Relaxed crystal structures

PbBi4S7 (P-3m1), relaxed in r2SCAN+rVV10:
{"group": "P-3m1", "cell": {"a": 4.042, "c": 22.169}, "sites": [["Pb", "1a", 0, 0, 0], ["S", "2d", "1/3", "2/3", 0.0808], ["Bi", "2d", "2/3", "1/3", 0.1646], ["S", "2c", 0, 0, 0.228], ["S", "2d", "1/3", "2/3", 0.3524], ["Bi", "2d", "2/3", "1/3", 0.4164], ["S", "1b", 0, 0, 0.5]]}

Bi4MgS7 (C2/m), relaxed in r2SCAN+rVV10:
{"group": "C2/m", "cell": {"a": 12.853, "b": 3.954, "c": 11.89, "beta": 104.74}, "sites": [["Mg", "2a", 0, 0, 0], ["Bi", "4i", 0.3193, 0, 0.163], ["Bi", "4i", 0.1204, 0, 0.4251], ["S", "4i", 0.2576, 0, 0.644], ["S", "4i", 0.0314, 0, 0.8005], ["S", "4i", 0.3517, 0, 0.9535], ["S", "2d", 0.5, 0, 0.5]]}

Bi4MgS7 (P-3m1), relaxed in r2SCAN+rVV10:
{"group": "P-3m1", "cell": {"a": 3.963, "c": 21.849}, "sites": [["Mg", "1a", 0, 0, 0], ["S", "2d", "1/3", "2/3", 0.063], ["Bi", "2d", "2/3", "1/3", 0.1517], ["S", "2c", 0, 0, 0.218], ["S", "2d", "1/3", "2/3", 0.3469], ["Bi", "2d", "2/3", "1/3", 0.4138], ["S", "1b", 0, 0, 0.5]]}

Bi4MgS7 (Cm), relaxed in r2SCAN+rVV10:
{"group": "Cm", "cell": {"a": 13.425, "b": 3.92, "c": 11.951, "beta": 108.52}, "sites": [["Bi", "2a", 0.01, 0, 0.025], ["Bi", "2a", 0.2203, 0, 0.7802], ["Bi", "2a", 0.356, 0, 0.253], ["Bi", "2a", 0.4587, 0, 0.6446], ["Mg", "2a", 0.6637, 0, 0.349], ["S", "2a", 0.0653, 0, 0.5654], ["S", "2a", 0.2824, 0, 0.4421], ["S", "2a", 0.3758, 0, 1.0172], ["S", "2a", 0.6203, 0, 0.862], ["S", "2a", 0.7167, 0, 0.1649], ["S", "2a", 0.8743, 0, 0.7643], ["S", "2a", 0.0301, 0, 0.2604]]}
